Relaxed structures: I4/mcm Hf2Si(101) on Fd-3m HfMo2(100)

4 cells of Hf2Si(101) on 4 of HfMo2(100), with [1-1-1] along [011]; the film is strained by +3.8% and +0.5% in the plane and −0.8% along its normal. The learned potential PET-MAD placed the film on the substrate, for up to three pairs of terminations. DFT then relaxed up to 6 Å on each side of the interface, with the rest of the substrate held and the rest of the film rigid, and the same atoms of each slab alone.

The interface (76 Hf, 56 Mo and 24 Si atoms), relaxed in r2SCAN+rVV10:
156
Lattice="5.3282 0 0 0 21.313 0 0 0 38.4" pbc="T T F"
Mo 2.672 4.164 7.342
Mo 2.672 9.493 7.342
Mo 2.672 14.821 7.342
Mo 2.672 20.149 7.342
Mo 2.673 1.129 7.362
Mo 2.673 6.458 7.362
Mo 2.673 11.786 7.362
Mo 2.673 17.114 7.362
Hf 0.011 0.002 8.216
Hf 0.011 5.33 8.216
Hf 0.011 10.658 8.216
Hf 0.011 15.986 8.216
Mo 1.333 2.67 9.072
Mo 4.009 2.666 9.075
Mo 1.333 7.999 9.072
Mo 4.009 7.994 9.075
Mo 1.333 13.327 9.072
Mo 4.009 13.322 9.075
Mo 1.333 18.655 9.072
Mo 4.009 18.65 9.075
Hf 2.67 -0.001 10.059
Hf 2.67 5.327 10.059
Hf 2.67 10.655 10.059
Hf 2.67 15.984 10.059
Mo 0.003 1.328 10.95
Mo 0.003 3.996 10.957
Mo 0.003 6.657 10.95
Mo 0.003 9.324 10.957
Mo 0.003 11.985 10.95
Mo 0.003 14.652 10.957
Mo 0.003 17.313 10.95
Mo 0.003 19.981 10.957
Hf 2.665 2.665 11.9
Hf 2.665 7.994 11.9
Hf 2.665 13.322 11.9
Hf 2.665 18.65 11.9
Mo 1.332 0 12.836
Mo 3.996 0 12.836
Mo 1.332 5.328 12.836
Mo 3.996 5.328 12.836
Mo 1.332 10.656 12.836
Mo 3.996 10.656 12.836
Mo 1.332 15.985 12.836
Mo 3.996 15.985 12.836
Hf 0 2.664 13.778
Hf 0 7.992 13.778
Hf 0 13.321 13.778
Hf 0 18.649 13.778
Mo 2.615 1.32 14.702
Mo 2.638 4.009 14.697
Mo 2.666 6.658 14.712
Mo 2.722 9.323 14.721
Mo 2.714 11.97 14.713
Mo 2.683 14.641 14.714
Mo 2.645 17.305 14.697
Mo 2.616 19.972 14.718
Hf 5.299 5.335 15.655
Hf 0.104 10.645 15.675
Hf 0.008 15.977 15.661
Hf 5.236 21.307 15.685
Mo 1.189 2.671 16.538
Mo 3.874 2.657 16.578
Mo 1.422 8.008 16.615
Mo 4.109 7.962 16.59
Mo 1.423 13.316 16.605
Mo 4.105 13.316 16.57
Mo 1.209 18.65 16.59
Mo 3.891 18.663 16.589
Hf 2.578 5.314 17.499
Hf 2.684 15.954 17.456
Hf 2.504 21.292 17.455
Hf 2.869 10.632 17.559
Mo 0.267 11.991 18.45
Mo 5.076 3.98 18.503
Mo 5.132 17.338 18.466
Mo 4.999 1.302 18.612
Mo 0.087 6.639 18.569
Mo 0.323 9.299 18.553
Mo 0.168 14.781 18.557
Mo 5.103 20.1 18.632
Hf 2.187 2.65 19.137
Hf 3.026 7.882 19.187
Hf 3.016 13.24 19.237
Hf 2.396 18.513 19.262
Si 3.756 5.42 20.231
Si 1.706 11.115 20.39
Hf 4.382 10.532 20.539
Hf 3.549 15.871 20.527
Hf 2.361 21.146 20.504
Hf 1.129 5.217 20.624
Si 0.854 16.474 20.71
Si 4.997 0.289 20.911
Hf 0.577 13.618 21.173
Hf 4.864 18.862 21.209
Hf 3.911 2.799 21.302
Hf 1.651 8.49 21.38
Hf 4.509 7.567 22.312
Hf 1.185 2.253 22.424
Hf 3.34 12.892 22.462
Hf 2.286 18.218 22.502
Si 2.109 15.384 22.83
Si 0.925 20.695 22.848
Si 4.949 4.726 22.884
Si 3.341 10.061 22.949
Hf 0.69 10.866 23.198
Hf 3.572 0.181 23.282
Hf 2.264 5.5 23.277
Hf 4.802 16.198 23.251
Hf 0.73 13.566 24.443
Hf 3.5 2.914 24.481
Hf 2.016 8.225 24.463
Hf 4.807 18.892 24.473
Si 0.82 3.707 24.849
Si 4.674 9.034 24.824
Si 3.395 14.372 24.838
Si 2.138 19.68 24.867
Hf 0.734 0.844 25.231
Hf 4.708 6.194 25.199
Hf 3.322 11.534 25.246
Hf 2.019 16.839 25.227
Hf 3.462 0.21 26.48
Hf 2.13 5.539 26.48
Hf 0.798 10.867 26.48
Hf 4.794 16.195 26.48
Si 2.061 2.695 26.87
Si 0.729 8.023 26.87
Si 4.725 13.351 26.87
Si 3.393 18.679 26.87
Hf 4.719 3.487 27.257
Hf 3.387 8.816 27.257
Hf 2.055 14.144 27.257
Hf 0.723 19.472 27.257
Hf 0.705 0.85 28.497
Hf 4.702 6.178 28.497
Hf 3.369 11.506 28.497
Hf 2.037 16.835 28.497
Si 3.354 1.67 28.857
Si 2.022 6.998 28.857
Si 0.69 12.327 28.857
Si 4.686 17.655 28.857
Hf 1.938 4.141 29.294
Hf 0.606 9.469 29.294
Hf 4.602 14.798 29.294
Hf 3.27 20.126 29.294
Hf 4.639 3.543 30.423
Hf 3.307 8.872 30.423
Hf 1.975 14.2 30.423
Hf 0.643 19.528 30.423
Si 4.652 0.718 30.956
Si 3.32 6.046 30.956
Si 1.988 11.374 30.956
Si 0.656 16.702 30.956
Hf 1.952 1.419 31.121
Hf 0.62 6.748 31.121
Hf 4.616 12.076 31.121
Hf 3.284 17.404 31.121

The strained slab of I4/mcm Hf2Si(101) alone (48 Hf and 24 Si atoms), relaxed in r2SCAN+rVV10:
72
Lattice="5.3282 0 0 0 21.313 0 0 0 24" pbc="T T F"
Hf 0.862 4.821 6.731
Hf 4.859 10.142 6.729
Hf 3.526 15.478 6.731
Hf 2.195 20.798 6.729
Si 4.838 0.339 6.907
Si 3.506 5.669 6.908
Si 2.174 10.996 6.907
Si 0.842 16.325 6.908
Hf 3.486 2.85 7.433
Hf 2.153 8.176 7.434
Hf 0.822 13.507 7.433
Hf 4.817 18.833 7.434
Hf 0.871 2.236 8.557
Hf 4.869 7.563 8.558
Hf 3.535 12.892 8.557
Hf 2.205 18.22 8.558
Si 4.763 4.7 8.993
Si 3.432 10.028 8.992
Si 2.099 15.356 8.993
Si 0.767 20.685 8.992
Hf 3.421 0.182 9.345
Hf 2.089 5.51 9.345
Hf 0.757 10.838 9.345
Hf 4.753 16.167 9.346
Hf 3.42 2.872 10.607
Hf 2.088 8.201 10.608
Hf 0.756 13.529 10.607
Hf 4.752 18.857 10.608
Si 0.741 3.676 10.985
Si 4.737 9.004 10.985
Si 3.405 14.332 10.985
Si 2.073 19.66 10.985
Hf 0.687 0.824 11.364
Hf 4.684 6.152 11.365
Hf 3.352 11.481 11.364
Hf 2.019 16.809 11.365
Hf 3.445 0.192 12.614
Hf 2.112 5.52 12.614
Hf 0.78 10.848 12.614
Hf 4.777 16.176 12.614
Si 2.044 2.676 13.004
Si 0.712 8.004 13.004
Si 4.708 13.332 13.004
Si 3.376 18.66 13.004
Hf 4.701 3.469 13.391
Hf 3.369 8.797 13.391
Hf 2.037 14.125 13.391
Hf 0.705 19.453 13.391
Hf 0.688 0.831 14.631
Hf 4.684 6.159 14.631
Hf 3.352 11.488 14.631
Hf 2.02 16.816 14.631
Si 3.337 1.651 14.991
Si 2.005 6.98 14.991
Si 0.673 12.308 14.991
Si 4.669 17.636 14.991
Hf 1.921 4.122 15.428
Hf 0.589 9.451 15.428
Hf 4.585 14.779 15.428
Hf 3.253 20.107 15.428
Hf 4.622 3.525 16.557
Hf 3.29 8.853 16.557
Hf 1.958 14.181 16.557
Hf 0.626 19.509 16.557
Si 4.635 0.699 17.09
Si 3.303 6.027 17.09
Si 1.971 11.355 17.09
Si 0.639 16.683 17.09
Hf 1.935 1.401 17.255
Hf 0.603 6.729 17.255
Hf 4.599 12.057 17.255
Hf 3.267 17.385 17.255

The interface (76 Hf, 56 Mo and 24 Si atoms), relaxed in r2SCAN+rVV10:
156
Lattice="5.3282 0 0 0 21.313 0 0 0 38.4" pbc="T T F"
Mo 2.658 1.357 7.105
Mo 2.658 6.685 7.105
Mo 2.658 12.013 7.105
Mo 2.658 17.341 7.105
Hf 0.003 0.067 7.874
Hf 0.003 5.395 7.874
Hf 0.003 10.723 7.874
Hf 0.003 16.052 7.874
Mo 3.989 2.65 8.614
Mo 1.343 2.651 8.618
Mo 1.343 7.979 8.618
Mo 3.989 7.978 8.614
Mo 1.343 13.307 8.618
Mo 3.989 13.306 8.614
Mo 1.343 18.636 8.618
Mo 3.989 18.634 8.614
Hf 2.667 0.009 9.586
Hf 2.667 5.337 9.586
Hf 2.667 10.665 9.586
Hf 2.667 15.994 9.586
Mo 0.002 1.338 10.547
Mo 0.002 3.992 10.476
Mo 0.002 6.666 10.547
Mo 0.002 9.32 10.476
Mo 0.002 11.994 10.547
Mo 0.002 14.649 10.476
Mo 0.002 17.322 10.547
Mo 0.002 19.977 10.476
Hf 2.663 2.675 11.455
Hf 2.663 8.004 11.455
Hf 2.663 13.332 11.455
Hf 2.663 18.66 11.455
Mo 1.332 0 12.382
Mo 3.996 0 12.382
Mo 1.332 5.328 12.382
Mo 3.996 5.328 12.382
Mo 1.332 10.656 12.382
Mo 3.996 10.656 12.382
Mo 1.332 15.985 12.382
Mo 3.996 15.985 12.382
Hf 0 2.664 13.324
Hf 0 7.992 13.324
Hf 0 13.321 13.324
Hf 0 18.649 13.324
Mo 2.71 3.989 14.233
Mo 2.657 6.661 14.248
Mo 2.581 9.33 14.244
Mo 2.645 14.651 14.243
Mo 2.676 17.323 14.246
Mo 2.724 1.323 14.264
Mo 2.597 11.988 14.259
Mo 2.716 19.983 14.26
Hf 0.059 5.306 15.215
Hf 5.179 10.65 15.213
Hf 5.312 15.992 15.207
Hf 0.121 -0.001 15.284
Mo 4.252 2.675 16.07
Mo 1.165 7.954 16.118
Mo 3.858 8.002 16.137
Mo 1.206 13.349 16.089
Mo 1.411 18.703 16.141
Mo 4.133 18.67 16.128
Mo 1.477 2.662 16.19
Mo 3.904 13.339 16.156
Hf 2.762 5.329 16.972
Hf 2.622 15.99 16.991
Hf 2.842 21.302 17.003
Hf 2.377 10.647 17.066
Mo 4.905 9.318 18.043
Mo 5 12.044 18.023
Mo 5.126 6.54 18.101
Mo 5.204 14.793 18.099
Mo 0.161 17.365 18.052
Mo 0.527 4.055 18.29
Mo 0.275 20.142 18.261
Mo 0.488 1.335 18.404
Hf 3.312 2.672 18.517
Hf 2.147 7.938 18.737
Hf 2.404 13.281 18.72
Hf 2.966 18.584 18.664
Mo 3.622 5.298 19.772
Mo 0.585 10.57 19.823
Mo 1.507 15.875 19.776
Mo 2.52 21.249 19.775
Hf 4.269 7.95 20.695
Hf 5.301 13.34 20.716
Si 5.021 3.353 20.765
Hf 1.065 18.611 20.775
Hf 2.263 2.526 20.921
Hf 3.972 16.55 21.131
Si 3.795 19.393 21.096
Hf 5.112 0.504 21.232
Hf 1.242 5.804 21.164
Si 1.555 8.697 21.224
Hf 2.905 11.214 21.175
Si 2.655 14.073 21.223
Hf 3.871 5.217 22.66
Hf 0.024 10.528 22.732
Hf 1.163 15.867 22.724
Hf 2.416 21.177 22.71
Si 3.881 2.318 23.085
Si 0.128 7.66 23.089
Si 1.389 13.01 23.074
Si 2.588 18.327 23.068
Hf 1.199 3.175 23.474
Hf 2.807 8.505 23.532
Hf 4.044 13.83 23.514
Hf 5.229 19.153 23.483
Hf 5.286 0.534 24.697
Hf 1.393 5.857 24.691
Hf 2.741 11.202 24.694
Hf 3.992 16.531 24.699
Si 2.645 1.35 25.082
Si 4.07 6.646 25.091
Si 0.075 11.998 25.099
Si 1.339 17.335 25.091
Hf 4.079 3.814 25.428
Hf 0.136 9.154 25.455
Hf 1.451 14.492 25.457
Hf 2.744 19.803 25.458
Hf 1.336 3.183 26.715
Hf 2.668 8.511 26.715
Hf 4 13.839 26.715
Hf 0.004 19.167 26.715
Si 1.405 0.338 27.105
Si 2.737 5.667 27.105
Si 4.069 10.995 27.105
Si 0.072 16.323 27.105
Hf 4.075 1.131 27.491
Hf 0.079 6.46 27.491
Hf 1.411 11.788 27.491
Hf 2.743 17.116 27.491
Hf 4.093 3.822 28.731
Hf 0.096 9.15 28.731
Hf 1.429 14.479 28.731
Hf 2.761 19.807 28.731
Si 1.444 4.642 29.091
Si 2.776 9.971 29.091
Si 4.108 15.299 29.091
Si 0.112 20.627 29.091
Hf 1.528 1.785 29.528
Hf 2.86 7.113 29.528
Hf 4.192 12.442 29.528
Hf 0.196 17.77 29.528
Hf 4.155 1.187 30.658
Hf 0.159 6.516 30.658
Hf 1.49 11.844 30.658
Hf 2.823 17.172 30.658
Si 0.146 3.69 31.19
Si 1.478 9.018 31.19
Si 2.81 14.346 31.19
Si 4.142 19.674 31.19
Hf 2.846 4.391 31.355
Hf 4.178 9.72 31.355
Hf 0.182 15.048 31.355
Hf 1.514 20.376 31.355

The interface (76 Hf, 56 Mo and 24 Si atoms), relaxed in r2SCAN+rVV10:
156
Lattice="5.3282 0 0 0 21.313 0 0 0 38.4" pbc="T T F"
Hf 0.024 2.668 7.197
Hf 0.024 7.996 7.197
Hf 0.024 13.325 7.197
Hf 0.024 18.653 7.197
Mo 2.662 1.257 7.94
Mo 2.671 4.07 7.941
Mo 2.662 6.585 7.94
Mo 2.671 9.398 7.941
Mo 2.662 11.913 7.94
Mo 2.671 14.727 7.941
Mo 2.662 17.242 7.94
Mo 2.671 20.055 7.941
Hf 0.009 0.003 8.865
Hf 0.009 5.331 8.865
Hf 0.009 10.659 8.865
Hf 0.009 15.987 8.865
Mo 1.336 2.664 9.784
Mo 4.005 2.664 9.779
Mo 1.336 7.993 9.784
Mo 4.005 7.992 9.779
Mo 1.336 13.321 9.784
Mo 4.005 13.32 9.779
Mo 1.336 18.649 9.784
Mo 4.005 18.648 9.779
Hf 2.667 0.001 10.701
Hf 2.667 5.329 10.701
Hf 2.667 10.658 10.701
Hf 2.667 15.986 10.701
Mo 0.001 1.327 11.64
Mo 0.001 3.995 11.639
Mo 0.001 6.656 11.64
Mo 0.001 9.323 11.639
Mo 0.001 11.984 11.64
Mo 0.001 14.652 11.639
Mo 0.001 17.312 11.64
Mo 0.001 19.98 11.639
Hf 2.664 2.664 12.573
Hf 2.664 7.992 12.573
Hf 2.664 13.321 12.573
Hf 2.664 18.649 12.573
Mo 1.332 0 13.515
Mo 3.996 0 13.515
Mo 1.332 5.328 13.515
Mo 3.996 5.328 13.515
Mo 1.332 10.656 13.515
Mo 3.996 10.656 13.515
Mo 1.332 15.985 13.515
Mo 3.996 15.985 13.515
Hf 0.042 2.653 14.46
Hf 0.028 7.99 14.453
Hf 5.298 13.309 14.453
Hf 5.285 18.648 14.459
Mo 2.724 1.321 15.399
Mo 2.769 3.996 15.398
Mo 2.749 6.651 15.404
Mo 2.699 9.308 15.41
Mo 2.637 11.964 15.405
Mo 2.575 14.627 15.404
Mo 2.519 17.3 15.39
Mo 2.618 19.977 15.388
Hf 0.146 5.313 16.301
Hf 0.01 10.639 16.298
Hf 5.142 15.964 16.286
Hf 0.031 21.288 16.326
Mo 3.799 18.672 17.226
Mo 1.543 2.638 17.283
Mo 4.205 2.629 17.28
Mo 1.465 7.974 17.314
Mo 4.101 7.986 17.294
Mo 1.176 13.293 17.3
Mo 3.834 13.328 17.313
Mo 1.11 18.633 17.346
Hf 2.703 10.598 18.242
Hf 2.279 15.883 18.163
Hf 2.7 21.268 18.173
Hf 2.991 5.284 18.277
Mo 0.496 4.04 19.019
Mo 4.434 17.206 19.018
Mo 0.277 6.624 19.053
Mo 0.159 9.448 19.085
Mo 5.103 11.938 19.082
Mo 0.413 1.154 19.172
Mo 5.05 14.797 19.201
Mo 5.06 20.075 19.31
Hf 3.552 2.477 20.194
Hf 2.904 7.822 20.27
Hf 2.069 13.028 20.305
Hf 0.969 17.911 20.613
Si 3.506 18.753 20.951
Si 1.007 2.727 21.064
Si 0.19 8.132 21.134
Si 4.582 13.415 21.153
Hf 1.901 21.109 21.257
Hf 5.278 5.375 21.427
Hf 4.256 10.656 21.388
Hf 3.302 15.916 21.381
Hf 4.622 20.652 22.525
Hf 2.778 4.587 22.596
Hf 1.733 9.963 22.567
Hf 0.687 15.281 22.607
Si 2.955 1.777 22.911
Si 1.599 7.143 22.911
Si 0.478 12.44 22.972
Si 4.609 17.778 22.969
Hf 4.221 7.918 23.401
Hf 3.096 13.22 23.373
Hf 1.939 18.534 23.356
Hf 0.252 2.585 23.501
Hf 0.274 5.302 24.58
Hf 4.358 10.611 24.596
Hf 3.124 15.93 24.606
Hf 1.675 21.253 24.554
Si 4.324 0.703 24.98
Si 2.949 6.055 24.976
Si 1.7 11.389 24.983
Si 0.446 16.725 24.988
Hf 2.915 3.206 25.334
Hf 1.589 8.554 25.346
Hf 4.33 19.192 25.349
Hf 0.315 13.871 25.367
Hf 0.388 2.572 26.608
Hf 4.385 7.901 26.608
Hf 3.053 13.229 26.608
Hf 1.72 18.557 26.608
Si 4.316 5.056 26.997
Si 2.984 10.385 26.997
Si 1.652 15.713 26.997
Si 0.32 21.041 26.997
Hf 2.977 0.521 27.384
Hf 1.645 5.849 27.384
Hf 0.313 11.178 27.384
Hf 4.309 16.506 27.384
Hf 2.96 3.212 28.624
Hf 1.628 8.54 28.624
Hf 0.296 13.868 28.624
Hf 4.292 19.197 28.624
Si 0.281 4.032 28.984
Si 4.277 9.361 28.984
Si 2.945 14.689 28.984
Si 1.613 20.017 28.984
Hf 0.197 1.175 29.421
Hf 4.193 6.503 29.421
Hf 2.861 11.831 29.421
Hf 1.529 17.16 29.421
Hf 2.898 0.577 30.551
Hf 1.566 5.905 30.551
Hf 0.234 11.234 30.551
Hf 4.23 16.562 30.551
Si 1.579 3.079 31.083
Si 0.247 8.408 31.083
Si 4.243 13.736 31.083
Si 2.911 19.064 31.083
Hf 4.207 3.781 31.248
Hf 2.875 9.11 31.248
Hf 1.543 14.438 31.248
Hf 0.211 19.766 31.248
